Relaxed structures: P63/mmc GaS(0001) on Fm-3m ZrO2(111)

7 cells of GaS(0001) on 7 of ZrO2(111), with [4-510] along [2-31]; the film is strained by +0.4% and +0.4% in the plane and +0.0% along its normal. The learned potential PET-MAD placed the film on the substrate, for up to three pairs of terminations. DFT then relaxed up to 6 Å on each side of the interface, with the rest of the substrate held and the rest of the film rigid, and the same atoms of each slab alone.

The interface (42 Ga, 98 O, 42 S and 49 Zr atoms), relaxed in r2SCAN+rVV10:
231
Lattice="-1.7963 9.3339 0 -7.1852 -6.2226 0 0 0 56" pbc="T T F"
O -7.182 -4.148 6.97
O -5.386 -1.037 6.97
O -1.793 -1.037 6.97
O -7.182 2.074 6.97
O -3.59 2.074 6.97
O -5.386 5.186 6.97
O -1.793 5.186 6.97
Zr -5.391 -3.12 7.764
Zr -7.187 -0.008 7.764
Zr -3.594 -0.008 7.764
Zr -5.391 3.103 7.764
Zr -1.798 3.103 7.764
Zr -3.594 6.214 7.764
Zr -1.798 9.326 7.764
O -7.183 -2.076 8.504
O -3.591 -2.076 8.504
O -5.387 1.035 8.504
O -1.794 1.035 8.504
O -7.183 4.146 8.504
O -3.591 4.146 8.504
O -1.794 7.258 8.504
O -5.388 -3.113 9.911
O -7.184 -0.002 9.911
O -3.592 -0.002 9.911
O -5.388 3.109 9.911
O -1.796 3.109 9.911
O -3.592 6.221 9.911
O -1.796 9.332 9.911
Zr -7.19 -2.076 10.657
Zr -3.597 -2.076 10.657
Zr -5.393 1.035 10.657
Zr -1.801 1.035 10.657
Zr -7.19 4.146 10.657
Zr -3.597 4.146 10.657
Zr -1.801 7.257 10.657
O -7.184 -4.15 11.386
O -5.388 -1.039 11.386
O -1.796 -1.039 11.386
O -7.184 2.073 11.386
O -3.592 2.072 11.386
O -5.388 5.184 11.386
O -1.796 5.184 11.386
O -7.185 -2.074 12.856
O -3.593 -2.074 12.856
O -5.389 1.037 12.856
O -1.796 1.037 12.856
O -7.185 4.148 12.856
O -3.593 4.148 12.856
O -1.796 7.26 12.856
Zr -7.185 -4.148 13.589
Zr -5.389 -1.037 13.589
Zr -1.796 -1.037 13.589
Zr -7.185 2.074 13.589
Zr -3.593 2.074 13.589
Zr -5.389 5.186 13.589
Zr -1.796 5.186 13.589
O -5.389 -3.111 14.323
O -7.185 0 14.323
O -3.593 0 14.323
O 0 0 14.323
O -5.389 3.111 14.323
O -1.796 3.111 14.323
O -3.593 6.223 14.323
O -7.185 -4.148 15.789
O -5.389 -1.037 15.789
O -1.796 -1.037 15.789
O -7.185 2.074 15.789
O -3.593 2.074 15.789
O -5.389 5.186 15.789
O -1.796 5.186 15.789
Zr -5.389 -3.111 16.523
Zr -7.185 0 16.523
Zr -3.593 0 16.523
Zr 0 0 16.523
Zr -5.389 3.111 16.523
Zr -1.796 3.111 16.523
Zr -3.593 6.223 16.523
O -7.185 -2.074 17.256
O -3.593 -2.074 17.256
O -5.389 1.037 17.256
O -1.796 1.037 17.256
O -7.185 4.148 17.256
O -3.593 4.148 17.256
O -1.796 7.26 17.256
O -5.389 -3.111 18.723
O -7.185 0 18.723
O -3.593 0 18.723
O 0 0 18.723
O -5.389 3.111 18.723
O -1.796 3.111 18.723
O -3.593 6.223 18.723
Zr -7.185 -2.074 19.456
Zr -3.593 -2.074 19.456
Zr -5.389 1.037 19.456
Zr -1.796 1.037 19.456
Zr -7.185 4.148 19.456
Zr -3.593 4.148 19.456
Zr -1.796 7.26 19.456
O -7.185 -4.148 20.189
O -5.389 -1.037 20.189
O -1.796 -1.037 20.189
O -7.185 2.074 20.189
O -3.593 2.074 20.189
O -5.389 5.186 20.189
O -1.796 5.186 20.189
O -7.188 -2.078 21.663
O -3.587 -2.075 21.663
O -5.391 1.042 21.662
O -1.795 1.038 21.668
O -7.185 4.148 21.668
O -3.593 4.149 21.667
O -1.798 7.26 21.667
Zr -7.186 -4.146 22.394
Zr -5.389 -1.037 22.385
Zr -1.798 -1.04 22.395
Zr -7.182 2.074 22.393
Zr -3.593 2.077 22.399
Zr -5.387 5.184 22.403
Zr -1.799 5.186 22.4
O -5.383 -3.103 23.131
O -7.183 -0.007 23.128
O -3.6 0.003 23.13
O 0 0 23.137
O -5.392 3.113 23.143
O -1.798 3.11 23.143
O -3.59 6.222 23.146
O -7.169 -4.141 24.54
O -5.389 -1.034 24.539
O -1.811 -1.028 24.541
O -7.187 2.055 24.54
O -3.597 2.073 24.548
O -1.789 5.186 24.549
O -5.391 5.188 24.552
Zr -7.184 -6.221 25.262
Zr -5.387 -3.101 25.27
Zr -7.181 -0.005 25.267
Zr -3.6 0.001 25.267
Zr -5.394 3.109 25.29
Zr -1.795 3.11 25.286
Zr -3.591 6.226 25.294
O -1.782 1.06 26.041
O -7.179 4.119 26.047
O -1.823 7.261 26.05
O -7.167 -2.074 26.067
O -3.602 -2.062 26.068
O -5.394 1.03 26.07
O -3.588 4.15 26.068
S -5.81 -4.47 29.038
S -5.287 -0.932 28.992
S -1.952 0.386 29.048
S -8.091 1.3 29.032
S -4.777 2.634 28.994
S -1.451 3.95 29.001
S -4.246 6.176 28.996
Ga -4.506 -2.843 30.072
Ga -7.334 -0.644 30.07
Ga -4.019 0.699 30.073
Ga -0.678 2.039 30.091
Ga -6.816 2.932 30.085
Ga -3.493 4.253 30.069
Ga -2.969 7.795 30.088
Ga -4.511 -2.853 32.512
Ga -7.338 -0.638 32.511
Ga -4.007 0.702 32.512
Ga -0.669 2.035 32.52
Ga -6.822 2.924 32.517
Ga -3.49 4.255 32.509
Ga -2.975 7.806 32.519
S -5.799 -4.486 33.58
S -5.286 -0.93 33.58
S -1.95 0.403 33.58
S -8.108 1.292 33.58
S -4.772 2.625 33.58
S -1.436 3.959 33.58
S -4.259 6.181 33.58
S -4.516 -2.854 36.74
S -7.339 -0.632 36.74
S -4.003 0.702 36.74
S -0.667 2.035 36.74
S -6.826 2.924 36.74
S -3.49 4.257 36.74
S -2.976 7.813 36.74
Ga -5.799 -4.484 37.81
Ga -5.286 -0.929 37.81
Ga -1.95 0.405 37.81
Ga -8.109 1.294 37.81
Ga -4.773 2.627 37.81
Ga -1.437 3.96 37.81
Ga -4.259 6.183 37.81
Ga -5.798 -4.488 40.25
Ga -5.285 -0.932 40.25
Ga -1.949 0.401 40.25
Ga -8.108 1.29 40.25
Ga -4.772 2.623 40.25
Ga -1.436 3.957 40.25
Ga -4.259 6.179 40.25
S -4.515 -2.858 41.317
S -7.338 -0.635 41.317
S -4.002 0.698 41.317
S -0.666 2.031 41.317
S -6.825 2.92 41.317
S -3.489 4.254 41.317
S -2.975 7.81 41.317
S -5.802 -4.485 44.479
S -5.289 -0.929 44.479
S -1.953 0.405 44.479
S -8.112 1.293 44.479
S -4.776 2.627 44.479
S -1.44 3.96 44.479
S -4.263 6.183 44.479
Ga -4.518 -2.853 45.548
Ga -7.341 -0.631 45.548
Ga -4.005 0.703 45.548
Ga -0.669 2.036 45.548
Ga -6.827 2.925 45.548
Ga -3.492 4.258 45.548
Ga -2.978 7.814 45.548
Ga -4.518 -2.853 47.994
Ga -7.341 -0.631 47.994
Ga -4.005 0.703 47.994
Ga -0.669 2.036 47.994
Ga -6.828 2.925 47.994
Ga -3.492 4.258 47.994
Ga -2.979 7.814 47.994
S -5.802 -4.482 49.068
S -5.289 -0.926 49.068
S -1.953 0.407 49.068
S -8.112 1.296 49.068
S -4.776 2.629 49.068
S -1.44 3.963 49.068
S -4.263 6.185 49.068

The strained slab of P63/mmc GaS(0001) alone (42 Ga and 42 S atoms), relaxed in r2SCAN+rVV10:
84
Lattice="-1.7963 9.3339 0 -7.1852 -6.2226 0 0 0 33.6" pbc="T T F"
S -5.801 -4.487 6.761
S -5.288 -0.931 6.761
S -1.952 0.402 6.761
S -8.111 1.291 6.761
S -4.775 2.624 6.761
S -1.439 3.958 6.761
S -4.261 6.18 6.761
Ga -4.518 -2.858 7.834
Ga -7.341 -0.636 7.834
Ga -4.005 0.698 7.834
Ga -0.669 2.031 7.834
Ga -6.828 2.92 7.834
Ga -3.492 4.254 7.834
Ga -2.978 7.809 7.834
Ga -4.512 -2.859 10.28
Ga -7.335 -0.637 10.28
Ga -3.999 0.697 10.28
Ga -0.663 2.03 10.28
Ga -6.822 2.919 10.28
Ga -3.486 4.253 10.28
Ga -2.972 7.809 10.28
S -5.795 -4.487 11.35
S -5.282 -0.931 11.35
S -1.946 0.403 11.35
S -8.105 1.292 11.35
S -4.769 2.625 11.35
S -1.433 3.958 11.35
S -4.256 6.181 11.35
S -4.513 -2.854 14.51
S -7.335 -0.632 14.51
S -3.999 0.701 14.51
S -0.663 2.035 14.51
S -6.822 2.924 14.51
S -3.486 4.257 14.51
S -2.973 7.813 14.51
Ga -5.796 -4.485 15.58
Ga -5.282 -0.929 15.58
Ga -1.946 0.404 15.58
Ga -8.105 1.293 15.58
Ga -4.769 2.627 15.58
Ga -1.433 3.96 15.58
Ga -4.256 6.183 15.58
Ga -5.795 -4.488 18.021
Ga -5.282 -0.933 18.021
Ga -1.946 0.401 18.021
Ga -8.104 1.29 18.021
Ga -4.768 2.623 18.021
Ga -1.432 3.957 18.021
Ga -4.255 6.179 18.021
S -4.512 -2.858 19.088
S -7.334 -0.636 19.088
S -3.998 0.698 19.088
S -0.662 2.031 19.088
S -6.821 2.92 19.088
S -3.485 4.254 19.088
S -2.972 7.809 19.088
S -5.799 -4.485 22.25
S -5.285 -0.929 22.25
S -1.95 0.404 22.25
S -8.108 1.293 22.25
S -4.772 2.627 22.25
S -1.436 3.96 22.25
S -4.259 6.182 22.25
Ga -4.514 -2.853 23.318
Ga -7.337 -0.631 23.318
Ga -4.001 0.702 23.318
Ga -0.665 2.036 23.318
Ga -6.824 2.925 23.318
Ga -3.488 4.258 23.318
Ga -2.975 7.814 23.318
Ga -4.515 -2.854 25.764
Ga -7.338 -0.631 25.764
Ga -4.002 0.702 25.764
Ga -0.666 2.036 25.764
Ga -6.824 2.925 25.764
Ga -3.488 4.258 25.764
Ga -2.975 7.814 25.764
S -5.799 -4.482 26.839
S -5.286 -0.927 26.839
S -1.95 0.407 26.839
S -8.108 1.296 26.839
S -4.772 2.629 26.839
S -1.436 3.962 26.839
S -4.259 6.185 26.839
